Relaxed structures from a DFT study of these cases:
- Sn on Zn's site with added H near the interface of amorphous Al2O3 on amorphous InGaZn4O7
- Sn on Zn's site near the interface of amorphous Al2O3 on amorphous InGaZn4O7

They can include metastable forms and reference structures, such as a clean host or a free molecule. Learned potentials proposed many of the starting structures, and made any amorphous part.

A periodic cell (Al52Ga11HIn11O155SnZn43, charge +3), relaxed in r2SCAN:
274
Lattice="11 0 0 0 11 0 0 0 25.5228" pbc="T T T"
Al 3.635 1.345 0.034
O 2.201 0.305 0.056
Zn 3.594 4.35 0.053
Zn 0.558 1.3 0.194
O 5.537 3.882 0.161
Zn 2.391 6.861 0.213
O 8.579 7.759 0.227
Al 10.695 4.578 0.339
Zn 10.556 7.896 0.406
Zn 5.106 8.659 0.393
Ga 6.662 0.503 0.512
In 7.562 5.835 0.628
O 7.018 9.733 0.629
O 3.216 8.794 0.778
Zn 8.632 2.33 1.385
O 3.009 5.583 1.446
O 6.04 7.209 1.455
O 3.966 1.904 1.69
O 10.42 1.562 1.847
O 7.764 4.01 2.033
O 6.894 1.374 2.126
O 10.841 4.484 2.141
O 0.821 7.626 2.101
In 5.722 3.2 2.245
In 7.738 8.464 2.179
Zn 4.473 6.527 2.358
Zn 1.344 5.746 2.518
Zn 2.321 8.876 2.566
O 8.731 6.639 2.67
Zn 10.617 10.915 2.816
Ga 3.038 0.967 2.986
O 1.642 10.697 3.005
O 9.496 9.365 3.129
Zn 0.345 2.8 3.151
O 4.915 4.893 3.312
Zn 10.448 7.65 3.482
In 8.95 4.796 3.599
O 3.783 7.911 3.595
Zn 6.336 0.62 3.834
O 2.163 2.425 3.814
O 6.945 9.564 3.771
O 4.388 10.996 3.792
O 5.468 2.497 4.38
O 1.926 5.484 4.423
Zn 5.156 9.055 4.375
In 3.44 3.882 4.588
O 10.212 3.417 4.71
Zn 5.782 5.785 4.81
O 1.005 8.448 4.814
Ga 8.64 10.005 4.768
O 10.278 0.176 4.864
Zn 1.119 10.419 4.99
O 9.944 6.437 5.147
Zn 2.652 7.281 5.058
O 7.591 4.97 5.265
O 7.641 0.464 5.42
Zn 4.237 0.612 5.638
O 6.45 7.364 5.643
In 0.378 4.863 5.745
Zn 9.421 1.596 5.957
O 4.637 4.702 6.048
Ga 8.187 6.759 5.95
In 6.429 3.239 6.144
O 2.4 0.248 6.178
O 8.919 8.767 6.225
O 4.896 9.739 6.196
In 10.914 8.035 6.527
O 1.787 3.606 6.68
O 3.294 7.625 6.849
Zn 6.481 10.816 6.853
O 5.331 1.479 7.033
Zn 1.479 1.685 6.959
O 8.21 2.55 7.179
Zn 5.341 8.076 7.177
Zn 2.935 9.594 7.32
O 0.53 6.199 7.467
O 10.696 1.467 7.617
O 8.601 6.702 7.823
O 0.95 9.287 7.764
Zn 4.572 5.098 7.925
O 6.129 3.972 8.184
Zn 2.27 6.834 8.25
O 6.625 9.629 8.361
Ga 1.905 3.834 8.533
Zn 4.181 1.224 8.577
Zn 9.681 2.867 8.582
O 5.587 6.714 8.595
In 8.388 8.666 8.558
Zn 0.135 10.824 8.576
Zn 6.936 2.305 8.748
Zn 7.18 5.512 8.732
O 2.508 2.13 8.913
Zn 10.174 5.712 8.888
O 3.834 10.326 8.924
O 3.055 5.113 9.142
O 0.282 4.016 9.389
O 8.668 4.565 9.518
O 9.52 10.108 9.563
O 5.678 1.35 9.944
O 2.616 7.64 9.958
Zn 5.642 10.234 10.039
O 8.514 2.019 10.055
Zn 4.879 7.296 10.237
O 1.137 0.009 10.271
O 10.559 6.997 10.399
O 7.694 7.659 10.537
Ga 8.533 0.296 10.685
In 2.819 9.687 10.669
H 7.417 8.564 10.904
In 2.115 1.728 11.002
Ga 1.268 7.223 11.115
Ga 8.321 3.613 11.15
Zn 3.466 5.024 11.256
O 4.73 8.897 11.264
O 7.215 10.181 11.261
Ga 5.364 2.409 11.412
O 6.515 3.878 11.381
Zn 0.351 4.401 11.359
Zn 10.81 10.063 11.379
O 3.678 3.143 11.517
O 3.457 0.342 11.839
Sn 9.087 6.955 11.816
O 9.535 4.96 11.941
O 4.888 6.185 11.904
O 1.182 8.831 11.98
O 0.614 2.659 12.104
O 1.708 5.687 12.056
O 9.627 0.351 12.171
O 9.444 8.685 12.709
Zn 6.304 5.268 12.797
O 8.432 2.646 12.876
Zn 4.753 7.896 12.992
O 5.621 1.591 13.147
Ga 10.146 1.923 13.111
Zn 7.797 9.78 13.066
Al 4.089 0.503 13.449
O 8 6.301 13.532
Zn 0.152 8.61 13.699
O 2.973 7.508 13.835
Zn 9.544 5.133 13.979
Al 1.968 6.025 14.015
Ga 7.09 2.402 14.138
Zn 4.298 3.216 14.143
O 0.127 6.659 14.091
O 6.393 8.39 14.065
Zn 1.55 2.643 14.173
O 2.716 4.384 14.204
O 0.246 1.118 14.28
O 3.175 1.625 14.34
O 6.197 4.082 14.339
O 4.246 9.944 14.343
O 10.494 3.607 14.42
O 7.216 10.724 14.614
O 1.298 9.611 14.86
Al 7.561 7.388 15.002
Al 2.896 8.858 14.968
Al 5.815 9.797 15.275
Al 0.383 10.981 15.547
O 7.83 1.924 15.766
O 9.127 7.786 15.794
O 1.671 5.952 15.87
O 9.717 10.393 15.917
Al 8.165 0.218 16.001
O 4.295 5.694 15.99
Al 0.058 6.743 15.962
Al 10.765 3.745 16.143
Al 2.896 4.469 16.134
Al 5.867 4.779 16.083
O 1.489 3.224 16.249
O 4.616 3.243 16.165
O 6.775 6.385 16.168
O 10.032 5.386 16.484
O 5.343 0.141 16.563
O 3.211 8.341 16.603
O 6.511 8.909 16.668
O 0.863 0.558 17.048
O 7.375 4.165 17.001
O 0.336 8.172 17.043
Al 9.741 8.961 16.977
Al 4.843 1.776 17.124
O 9.838 2.865 17.276
Al 1.625 1.983 17.549
Al 3.57 6.489 17.454
Al 7.948 2.533 17.565
Al 8.566 5.328 17.565
O 7.762 0.068 17.733
Al 6.449 7.456 17.79
Al 1.92 8.615 17.841
O 3.29 1.513 17.936
O 3.027 4.745 17.907
Al 6.122 10.26 17.999
O 6.167 2.329 18.216
O 5.083 6.496 18.427
O 7.824 6.61 18.526
O 2.45 7.179 18.641
O 9.474 9.438 18.662
O 2.22 10.03 18.808
O 1.099 2.94 18.926
O 5.949 8.801 19.034
O 8.774 1.925 19.144
Al 10.206 3.068 19.136
O 9.206 4.59 19.107
Al 3.347 0.317 19.248
O 5.111 0.127 19.333
Al 8.961 0.161 19.271
Al 2.511 4.186 19.479
Al 5.756 3.101 19.734
O 3.951 3.123 20.091
O 6.488 4.694 20.064
O 1.144 5.287 20.079
Al 5.216 5.923 20.104
O 0.729 8.403 20.117
Al 9.999 8.513 20.067
Al 8.2 5.626 20.166
O 10.682 0.254 20.258
Al 2.028 6.952 20.344
Al 1.192 10.135 20.411
O 9.315 7.014 20.472
O 3.584 5.589 20.641
Al 5.038 8.649 20.566
O 7.756 10.787 20.559
O 2.459 0.411 20.779
Al 6.114 0.352 20.892
O 10.549 3.026 20.965
O 3.304 8.348 20.972
O 5.904 2.076 21.159
O 5.868 7.172 21.19
Al 0.591 4.356 21.438
Al 10.753 1.419 21.682
O 9.537 9.192 21.66
O 5.303 9.977 21.669
Al 4.246 2.641 21.847
O 8.394 5.546 22.036
O 2.208 3.758 22.067
O 1.834 6.637 22.146
Al 9.029 7.299 22.204
Al 8.404 10.474 22.24
O 0.968 10.054 22.349
O 9.24 1.117 22.525
Al 3.301 5.346 22.518
Al 2.364 0.31 22.572
Al 2.967 8.091 22.742
O 3.968 1.148 22.773
O 4.725 4.095 22.81
O 1.077 1.6 22.95
O 6.837 0.328 22.99
O 10.813 4.803 22.985
O 7.642 7.936 23.034
Al 5.977 7.239 23.093
O 4.211 6.857 23.169
Al 8.976 4.569 23.34
O 10.431 7.495 23.3
O 7.568 3.381 23.4
Al 10.622 9.319 23.374
Al 5.077 10.568 23.394
Al 7.905 1.661 23.544
O 3.264 9.855 23.506
Al 0.809 6.357 23.653
Al 1.647 3.252 23.783
O 8.966 9.949 23.914
Al 6.053 4.218 23.987
O 2.311 5.108 24.114
O 5.777 8.883 24.12
O 6.524 5.888 24.216
O 1.923 7.884 24.214
Al 7.717 8.887 24.585
O 3.03 2.725 24.75
Al 2.13 9.567 25.026
O 5.065 0.409 25.099
O 0.406 3.144 25.127
O 9.086 4.743 25.126
O 0.304 9.566 25.092
O 8.028 1.475 25.274
O 0.379 6.139 25.44

A periodic cell (Al52Ga11HIn11O155SnZn43, charge +3), relaxed in r2SCAN:
274
Lattice="11 0 0 0 11 0 0 0 25.5228" pbc="T T T"
O 2.192 0.311 0.039
Al 3.628 1.349 0.039
Zn 3.571 4.373 0.042
Zn 0.556 1.31 0.197
O 5.527 3.896 0.164
O 8.564 7.747 0.198
Zn 2.3 6.93 0.329
Al 10.69 4.57 0.351
Zn 10.532 7.897 0.404
Zn 5.103 8.651 0.397
Ga 6.654 0.506 0.505
In 7.55 5.821 0.632
O 7.01 9.735 0.606
O 3.219 8.822 0.788
Zn 8.624 2.343 1.383
O 3.006 5.586 1.449
O 6.041 7.202 1.45
O 3.963 1.908 1.692
O 10.421 1.583 1.838
O 6.883 1.393 2.111
O 7.76 4.021 2.058
O 0.875 7.617 2.081
In 7.755 8.463 2.145
In 5.707 3.21 2.249
O 10.848 4.484 2.152
Zn 4.475 6.523 2.362
Zn 1.353 5.722 2.555
Zn 2.358 8.897 2.598
O 8.762 6.657 2.652
Zn 10.681 10.925 2.78
Ga 3.06 0.98 3.014
O 9.537 9.389 3.021
O 1.673 10.706 3.019
Zn 0.347 2.798 3.163
O 4.917 4.896 3.328
Zn 10.48 7.678 3.472
In 8.956 4.828 3.625
O 3.812 7.915 3.605
O 6.967 9.58 3.711
Zn 6.35 0.606 3.805
O 2.173 2.443 3.822
O 4.415 10.989 3.781
O 5.439 2.495 4.403
O 1.946 5.491 4.443
Zn 5.215 9.028 4.397
In 3.448 3.891 4.62
O 10.213 3.408 4.721
Ga 8.681 10.028 4.661
O 10.318 0.19 4.823
Zn 5.782 5.803 4.82
O 1.006 8.442 4.803
Zn 1.139 10.417 5.031
O 9.97 6.395 5.12
Zn 2.657 7.299 5.06
O 7.596 5.027 5.287
O 7.685 0.475 5.358
Zn 4.333 0.649 5.625
O 6.421 7.404 5.618
In 0.379 4.881 5.753
Zn 9.452 1.629 5.888
Ga 8.196 6.891 5.928
O 8.938 8.721 5.98
O 2.473 0.313 6.145
In 6.458 3.273 6.128
O 4.658 4.714 6.076
O 4.972 9.781 6.197
In 10.867 8.052 6.524
O 1.805 3.647 6.684
O 3.344 7.673 6.833
Zn 6.607 10.785 6.832
Zn 1.522 1.718 6.946
O 5.449 1.476 7.052
O 8.232 2.542 7.141
Zn 5.39 8.123 7.204
Zn 2.97 9.635 7.259
O 0.555 6.242 7.479
O 10.728 1.524 7.59
O 0.949 9.405 7.601
O 8.685 6.828 7.825
Zn 4.662 5.158 7.952
O 6.197 3.997 8.19
Zn 2.329 6.867 8.219
O 6.72 9.614 8.368
Zn 4.21 1.245 8.523
Zn 9.703 2.907 8.524
Ga 1.954 3.893 8.528
Zn 0.109 10.85 8.507
Zn 7.301 5.527 8.635
O 5.707 6.755 8.594
Zn 6.943 2.264 8.675
O 2.575 2.191 8.889
Zn 10.241 5.769 8.917
O 3.894 10.343 8.869
In 8.304 8.537 9.041
O 3.116 5.173 9.127
O 0.371 4.086 9.443
O 8.769 4.536 9.417
O 9.57 10.106 9.64
O 5.682 1.379 9.914
O 2.397 7.729 9.894
O 8.552 2.035 10.044
Zn 5.664 10.252 9.983
O 1.222 0.063 10.148
Zn 5.527 7.298 10.407
O 10.429 7.069 10.517
In 2.874 9.666 10.574
Ga 8.564 0.336 10.703
O 7.612 7.32 10.662
In 2.164 1.763 10.959
Ga 8.336 3.636 11.043
Ga 1.176 7.267 11.118
Zn 3.464 5.101 11.159
O 4.767 8.873 11.23
O 7.191 10.309 11.221
Zn 10.921 10.227 11.287
Ga 5.371 2.423 11.376
O 6.555 3.865 11.387
Zn 0.374 4.395 11.418
O 3.702 3.195 11.515
O 3.437 0.314 11.81
O 9.506 4.88 11.948
O 4.885 6.182 11.93
O 1.146 8.92 11.939
O 1.701 5.739 12.045
Sn 9.012 6.856 11.962
O 0.638 2.628 12.113
O 9.671 0.345 12.178
Zn 6.215 5.192 12.821
O 8.456 2.694 12.994
Zn 4.648 7.899 12.959
Zn 7.455 9.714 12.965
O 5.608 1.549 13.103
Ga 10.169 1.891 13.109
O 9.279 8.597 13.067
Al 4.06 0.494 13.417
O 7.904 6.178 13.613
Zn 0.447 8.688 13.686
Zn 9.032 4.603 13.93
O 2.922 7.552 13.863
Al 1.935 6.028 13.989
H 9.25 8.348 14.044
O 6.325 8.371 14.045
Zn 4.277 3.216 14.126
O 0.179 6.816 14.051
Ga 7.036 2.264 14.153
Zn 1.542 2.665 14.169
O 2.717 4.394 14.182
O 0.23 1.156 14.34
O 3.166 1.631 14.305
O 4.241 9.958 14.349
O 10.561 3.712 14.429
O 6.203 4.005 14.362
O 7.173 10.729 14.6
O 1.39 9.734 14.945
Al 7.426 7.346 15.03
Al 2.929 8.883 15.03
Al 5.78 9.816 15.302
Al 0.369 0.032 15.616
O 9.019 7.869 15.665
O 7.835 1.892 15.787
O 1.601 5.873 15.834
Al 0.042 6.739 15.875
O 9.712 10.389 15.902
Al 8.149 0.181 15.999
O 4.257 5.675 15.995
Al 2.875 4.458 16.131
Al 5.83 4.739 16.104
O 4.601 3.223 16.173
Al 10.813 3.865 16.151
O 6.676 6.364 16.199
O 1.5 3.211 16.251
O 10.002 5.47 16.513
O 5.323 0.132 16.578
O 3.2 8.297 16.638
O 6.456 8.874 16.654
Al 9.701 8.944 16.943
O 7.376 4.169 16.985
O 0.296 8.158 16.972
O 0.762 0.603 17.142
Al 4.835 1.767 17.149
O 9.842 2.984 17.26
Al 7.968 2.55 17.542
Al 3.559 6.465 17.482
Al 1.611 2 17.572
Al 8.585 5.296 17.606
O 7.747 10.988 17.721
Al 6.417 7.43 17.807
Al 1.868 8.575 17.85
O 3.271 1.491 17.933
O 3.005 4.73 17.911
Al 6.104 10.237 18.011
O 6.179 2.325 18.212
O 5.06 6.472 18.453
O 7.816 6.599 18.515
O 2.406 7.142 18.643
O 9.473 9.4 18.64
O 2.198 10.004 18.786
O 1.096 2.955 18.943
O 5.929 8.778 19.036
O 8.808 1.883 19.065
Al 10.208 3.066 19.131
Al 8.963 0.126 19.25
Al 3.329 0.285 19.238
O 9.173 4.565 19.154
O 5.098 0.117 19.328
Al 2.501 4.192 19.502
Al 5.754 3.089 19.734
O 3.953 3.118 20.084
O 6.476 4.683 20.073
O 1.116 5.284 20.092
Al 5.195 5.9 20.127
O 0.712 8.388 20.092
Al 9.981 8.49 20.059
Al 8.173 5.616 20.194
O 10.666 0.231 20.252
Al 2.003 6.941 20.355
Al 1.171 10.119 20.404
O 9.295 6.996 20.476
O 7.75 10.781 20.542
O 3.557 5.572 20.642
Al 5.022 8.629 20.572
O 2.443 0.387 20.765
Al 6.108 0.338 20.897
O 10.53 3.004 20.959
O 3.288 8.332 20.97
O 5.904 2.065 21.154
O 5.859 7.154 21.19
Al 0.566 4.338 21.442
O 9.527 9.178 21.647
Al 10.743 1.4 21.678
O 5.292 9.962 21.663
Al 4.241 2.632 21.842
O 2.194 3.743 22.05
O 8.376 5.543 22.054
O 1.822 6.639 22.154
Al 9.023 7.292 22.211
Al 8.399 10.462 22.228
O 0.956 10.039 22.337
O 9.227 1.106 22.514
Al 3.283 5.334 22.524
Al 2.354 0.298 22.563
O 3.96 1.134 22.751
O 4.716 4.088 22.802
Al 2.958 8.075 22.753
O 1.07 1.587 22.94
O 6.829 0.315 22.975
O 10.794 4.793 22.984
O 7.627 7.942 23.017
Al 5.967 7.229 23.096
O 4.204 6.839 23.159
O 10.429 7.487 23.299
O 7.554 3.371 23.397
Al 8.964 4.56 23.354
Al 10.618 9.309 23.375
Al 5.064 10.557 23.392
Al 7.897 1.65 23.539
O 3.251 9.846 23.499
Al 0.812 6.347 23.669
Al 1.645 3.245 23.779
O 8.963 9.941 23.902
Al 6.041 4.213 23.987
O 2.284 5.087 24.101
O 5.758 8.872 24.114
O 6.524 5.881 24.209
O 1.93 7.867 24.237
Al 7.703 8.887 24.571
O 3.037 2.726 24.739
Al 2.126 9.569 25.028
O 5.057 0.415 25.087
O 0.406 3.145 25.123
O 9.075 4.718 25.14
O 0.3 9.557 25.088
O 8.026 1.471 25.268
O 0.354 6.136 25.443

A periodic cell (Al52Ga11HIn11O155SnZn43, charge +3), relaxed in r2SCAN:
274
Lattice="11 0 0 0 11 0 0 0 25.5228" pbc="T T T"
O 2.19 0.307 0.032
Al 3.627 1.343 0.031
Zn 3.582 4.36 0.044
Zn 0.554 1.31 0.176
O 5.529 3.89 0.155
Zn 2.357 6.879 0.234
O 8.567 7.749 0.206
Al 10.686 4.578 0.34
Zn 10.542 7.895 0.407
Zn 5.101 8.655 0.383
Ga 6.656 0.502 0.502
In 7.55 5.829 0.625
O 7.011 9.731 0.603
O 3.212 8.803 0.771
Zn 8.62 2.334 1.375
O 3 5.589 1.437
O 6.028 7.207 1.447
O 3.959 1.894 1.688
O 10.418 1.574 1.828
O 7.762 4.018 2.032
O 6.881 1.382 2.108
O 10.838 4.484 2.143
O 0.835 7.622 2.102
In 7.737 8.464 2.148
In 5.716 3.211 2.232
Zn 4.454 6.544 2.357
Zn 1.344 5.736 2.525
Zn 2.328 8.888 2.558
O 8.727 6.647 2.662
Zn 10.627 10.917 2.772
Ga 3.04 0.975 3
O 1.646 10.701 3
Zn 0.34 2.792 3.149
O 9.505 9.375 3.06
O 4.887 4.9 3.291
Zn 10.445 7.66 3.475
In 8.951 4.805 3.602
O 3.777 7.93 3.603
O 6.943 9.594 3.706
O 4.373 0.008 3.83
Zn 6.306 0.656 3.827
O 2.159 2.426 3.825
O 5.482 2.542 4.353
O 1.937 5.478 4.425
Zn 5.2 9.037 4.369
In 3.455 3.87 4.598
O 10.205 3.399 4.71
Ga 8.629 10.021 4.689
O 10.276 0.184 4.827
Zn 5.786 5.757 4.767
O 0.961 8.452 4.835
Zn 2.605 7.298 5.036
Zn 1.095 10.419 4.973
O 9.95 6.405 5.121
O 7.592 4.993 5.265
O 7.655 0.497 5.35
O 6.404 7.367 5.561
Zn 4.209 0.527 5.691
In 0.382 4.852 5.729
Zn 9.415 1.601 5.915
Ga 8.166 6.826 5.901
In 6.433 3.256 6.142
O 4.645 4.712 6.06
O 8.866 8.735 6.07
O 2.358 0.194 6.222
O 5.014 9.737 6.204
In 10.827 8.031 6.528
O 1.778 3.585 6.682
O 3.228 7.674 6.837
Zn 6.553 10.87 6.828
O 5.314 1.509 6.99
Zn 1.473 1.664 7.013
Zn 5.228 8.023 7.068
O 8.202 2.523 7.16
Zn 2.814 9.585 7.392
O 0.54 6.198 7.45
O 10.681 1.418 7.646
O 8.653 6.766 7.785
O 0.849 9.223 7.838
Zn 4.649 5.149 7.937
O 6.197 4.024 8.201
Zn 2.261 6.857 8.274
Zn 4.196 1.229 8.543
Ga 1.961 3.864 8.517
O 5.654 6.811 8.523
O 6.806 9.997 8.494
Zn 9.684 2.827 8.567
Zn 0.06 10.781 8.635
Zn 6.959 2.305 8.743
In 8.19 8.596 8.749
Zn 7.269 5.551 8.756
Zn 10.204 5.656 8.804
O 2.531 2.152 8.908
O 3.845 10.332 8.891
O 3.108 5.158 9.121
O 0.366 4.065 9.413
O 8.765 4.496 9.457
O 9.56 9.928 9.724
O 5.642 1.434 9.915
O 2.474 7.696 9.965
H 10.53 8.055 9.985
O 8.548 1.991 10.056
Zn 5.663 10.332 10.102
O 1.182 0.02 10.269
Zn 5.43 7.347 10.336
O 10.556 7.152 10.371
O 7.577 7.262 10.39
In 2.868 9.676 10.634
Ga 8.57 0.269 10.723
In 2.167 1.753 10.994
Ga 8.372 3.612 11.125
Zn 3.519 5.095 11.171
O 4.768 8.893 11.25
Ga 1.339 7.258 11.278
Ga 5.389 2.463 11.398
O 6.57 3.914 11.362
Zn 0.397 4.387 11.365
O 7.139 10.414 11.368
O 3.702 3.205 11.526
Zn 10.931 10.204 11.522
O 3.5 0.34 11.806
Sn 8.874 6.971 11.818
O 9.588 5.062 11.884
O 4.941 6.2 11.899
O 0.656 2.659 12.119
O 1.723 5.68 12.089
O 1.162 8.863 12.088
O 9.675 0.406 12.202
O 9.346 8.652 12.718
Zn 6.301 5.241 12.825
O 8.468 2.716 12.873
Zn 4.723 7.899 12.986
Zn 7.646 9.714 13.041
O 5.636 1.628 13.13
Ga 10.169 1.973 13.143
Al 4.125 0.503 13.421
O 7.976 6.266 13.573
O 2.966 7.503 13.835
Zn 0.02 8.591 13.764
Zn 9.621 5.195 13.949
Ga 7.112 2.41 14.119
Zn 4.306 3.209 14.124
Al 1.996 6.012 14.074
O 6.359 8.359 14.075
Zn 1.576 2.636 14.188
O 2.722 4.371 14.235
O 0.159 6.649 14.157
O 0.249 1.148 14.32
O 3.192 1.611 14.309
O 4.23 9.942 14.325
O 10.513 3.637 14.415
O 6.194 4.068 14.356
O 7.174 10.695 14.625
O 1.25 9.6 14.86
Al 7.54 7.385 15.03
Al 2.861 8.874 14.952
Al 5.778 9.784 15.298
Al 0.369 10.982 15.561
O 7.841 1.91 15.741
O 9.108 7.791 15.794
O 1.723 5.95 15.929
O 9.706 10.386 15.91
Al 8.147 0.199 15.983
O 4.304 5.675 15.999
Al 0.108 6.715 16.024
Al 10.764 3.733 16.147
Al 5.873 4.765 16.094
O 4.592 3.225 16.166
Al 2.932 4.416 16.163
O 6.778 6.367 16.193
O 1.489 3.208 16.264
O 10.05 5.379 16.514
O 5.314 0.122 16.577
O 3.195 8.36 16.585
O 6.495 8.891 16.672
O 7.38 4.144 16.997
Al 9.732 8.955 16.976
O 0.854 0.536 17.069
Al 4.827 1.761 17.131
O 0.33 8.17 17.061
O 9.836 2.845 17.273
Al 3.547 6.468 17.448
Al 1.609 1.967 17.568
Al 7.948 2.509 17.557
Al 8.559 5.32 17.568
O 7.752 0.069 17.72
Al 6.436 7.448 17.804
Al 1.924 8.624 17.841
O 3.278 1.507 17.946
O 3.043 4.72 17.929
Al 6.116 10.256 18.008
O 6.159 2.32 18.206
O 5.062 6.5 18.429
O 7.812 6.598 18.536
O 2.438 7.176 18.631
O 9.463 9.433 18.66
O 2.227 10.027 18.82
O 1.087 2.932 18.939
O 5.948 8.798 19.04
O 8.765 1.916 19.142
Al 10.195 3.061 19.141
O 9.196 4.579 19.108
O 5.111 0.128 19.34
Al 8.958 0.154 19.27
Al 3.347 0.317 19.263
Al 2.51 4.178 19.503
Al 5.754 3.088 19.73
O 3.95 3.103 20.1
O 6.477 4.684 20.057
O 1.131 5.287 20.072
Al 5.203 5.912 20.099
O 0.724 8.403 20.114
Al 9.995 8.505 20.062
Al 8.192 5.619 20.167
O 10.677 0.253 20.255
Al 2.016 6.95 20.337
Al 1.186 10.133 20.415
O 9.32 7.001 20.469
O 3.571 5.574 20.637
Al 5.03 8.639 20.565
O 7.752 10.778 20.554
O 2.45 0.411 20.786
Al 6.115 0.343 20.902
O 10.532 3.025 20.969
O 3.297 8.337 20.967
O 5.914 2.071 21.16
O 5.858 7.159 21.184
Al 0.571 4.362 21.434
Al 10.748 1.418 21.682
O 9.533 9.185 21.651
O 5.293 9.967 21.666
Al 4.26 2.629 21.849
O 8.379 5.545 22.033
O 2.188 3.762 22.056
O 1.824 6.635 22.141
Al 9.024 7.296 22.198
Al 8.402 10.467 22.233
O 0.958 10.055 22.35
O 9.232 1.111 22.518
Al 3.288 5.339 22.513
Al 2.356 0.31 22.577
Al 2.961 8.082 22.738
O 3.967 1.141 22.771
O 4.715 4.089 22.807
O 6.83 0.32 22.979
O 1.071 1.6 22.95
O 10.796 4.81 22.98
O 7.632 7.939 23.015
Al 5.969 7.232 23.084
O 4.203 6.846 23.161
Al 8.965 4.57 23.339
O 10.423 7.492 23.297
O 7.558 3.378 23.393
Al 10.616 9.314 23.374
Al 5.067 10.557 23.392
Al 7.898 1.657 23.534
O 3.256 9.848 23.498
Al 0.801 6.355 23.651
Al 1.643 3.255 23.776
O 8.962 9.944 23.907
Al 6.046 4.218 23.981
O 2.296 5.103 24.106
O 5.764 8.873 24.108
O 6.523 5.886 24.206
O 1.917 7.878 24.211
Al 7.707 8.883 24.57
O 3.026 2.726 24.746
Al 2.121 9.566 25.017
O 5.056 0.404 25.092
O 0.402 3.152 25.119
O 9.076 4.736 25.125
O 0.296 9.558 25.093
O 8.023 1.472 25.263
O 0.365 6.14 25.438
